Relaxed structures: GaSb/In0.625Al0.125Ga0.25As on In0.55Ga0.45As(001)

Each layer is strained to the substrate's lattice, and an alloy is one quasirandom cell.

Bulk In0.625Al0.125Ga0.25As, strained in its (001) plane (2 Al, 16 As, 4 Ga and 10 In atoms), relaxed in r2SCAN+rVV10:
32
Lattice="8.3297 0 0 0 8.3297 0 0 0 11.9199" pbc="T T T"
Al 4.197 0.003 0.812
In 8.285 0.001 0.801
Ga 4.194 4.163 0.8
Ga 8.291 4.163 0.787
As 2.075 4.165 2.069
As 2.184 0 2.174
As 6.243 4.17 2.237
As 6.132 0.001 2.346
In 2.113 2.119 3.674
Ga 6.211 2.12 3.675
In 2.116 6.211 3.677
Al 6.214 6.219 3.679
As 8.232 2.083 5.073
As 8.232 6.248 5.071
As 4.259 2.185 5.185
As 4.265 6.141 5.184
Ga 4.207 4.164 6.644
In 8.305 4.165 6.646
In 8.298 -0.001 6.651
In 4.196 8.328 6.654
As 2.198 4.163 8.074
As 6.145 4.165 8.128
As 2.082 8.329 8.197
As 6.249 8.328 8.25
In 2.126 2.122 9.732
In 6.21 2.122 9.742
In 2.126 6.206 9.733
In 6.21 6.206 9.744
As 8.322 2.189 11.261
As 8.323 6.139 11.263
As 4.177 2.08 11.378
As 4.179 6.25 11.381

A superlattice of the two layers (4 Al, 24 As, 31 Ga, 13 In and 24 Sb atoms), relaxed in r2SCAN:
96
Lattice="8.3297 0 0 0 8.3297 0 0 0 36.7888" pbc="T T T"
Ga 8.284 4.165 0.749
Ga 8.283 8.329 0.741
Ga 4.206 -0.001 0.755
Ga 4.209 4.165 0.779
Sb 2.077 0.001 2.288
Sb 2.075 4.163 2.299
Sb 6.254 4.165 2.393
Sb 6.249 8.329 2.38
Ga 2.079 2.081 3.89
Ga 6.25 2.08 3.95
Ga 2.079 6.249 3.889
Ga 6.25 6.249 3.951
Sb 0.015 2.08 5.504
Sb 4.15 2.081 5.499
Sb 0.015 6.249 5.504
Sb 4.149 6.248 5.499
Ga 0.008 0 7.084
Ga 4.157 0 7.082
Ga 0.007 4.165 7.084
Ga 4.157 4.165 7.082
Sb 2.082 0 8.67
Sb 6.249 0 8.659
Sb 2.082 4.165 8.673
Sb 6.247 4.165 8.662
Ga 6.249 2.08 10.249
Ga 6.249 6.25 10.249
Ga 2.081 2.08 10.251
Ga 2.081 6.25 10.251
Sb 0.003 2.08 11.84
Sb 4.162 2.075 11.829
Sb 0.003 6.249 11.839
Sb 4.162 6.255 11.829
Ga 0.007 0 13.432
Ga 4.158 0 13.427
Ga 0.007 4.165 13.423
Ga 4.158 4.165 13.395
Sb 2.084 0 15.035
Sb 6.246 0 15.003
Sb 2.1 4.165 15.005
Sb 6.23 4.165 14.971
Ga 2.103 2.096 16.615
Ga 6.228 2.097 16.565
Ga 2.104 6.234 16.617
Ga 6.228 6.233 16.566
Sb 8.305 2.151 18.132
Sb 8.304 6.178 18.133
Sb 4.192 2.073 18.203
Sb 4.193 6.259 18.205
Al 4.209 0.003 19.838
Ga 4.204 4.165 19.777
Ga 8.279 4.163 19.789
In 8.273 0.001 19.855
As 2.08 4.167 21.065
As 2.19 0 21.203
As 6.235 4.171 21.255
As 6.125 0.001 21.397
In 2.115 2.129 22.704
Ga 6.206 2.128 22.721
In 2.119 6.203 22.707
Al 6.211 6.213 22.724
As 8.235 2.087 24.117
As 8.235 6.245 24.114
As 4.253 2.189 24.235
As 4.262 6.138 24.232
In 8.298 0 25.704
Ga 4.205 4.165 25.703
In 8.307 4.166 25.705
In 4.194 8.328 25.712
As 2.199 4.164 27.142
As 6.144 4.165 27.192
As 2.08 -0.001 27.264
As 6.248 8.328 27.314
In 2.129 2.123 28.809
In 6.208 2.124 28.818
In 2.129 6.205 28.81
In 6.208 6.205 28.82
As 8.323 2.196 30.338
As 8.323 6.131 30.339
As 4.179 2.082 30.469
As 4.18 6.249 30.471
Al 4.198 0.002 31.83
In 8.289 0 31.786
Ga 4.191 4.163 31.828
Ga 8.294 4.162 31.804
As 2.072 4.165 33.109
As 2.171 0 33.18
As 6.247 4.167 33.273
As 6.155 8.329 33.347
In 2.093 2.103 34.707
Ga 6.231 2.101 34.702
In 2.095 6.227 34.71
Al 6.233 6.234 34.702
As 4.263 2.099 36.195
As 8.227 2.085 36.163
As 4.268 6.229 36.193
As 8.226 6.244 36.16
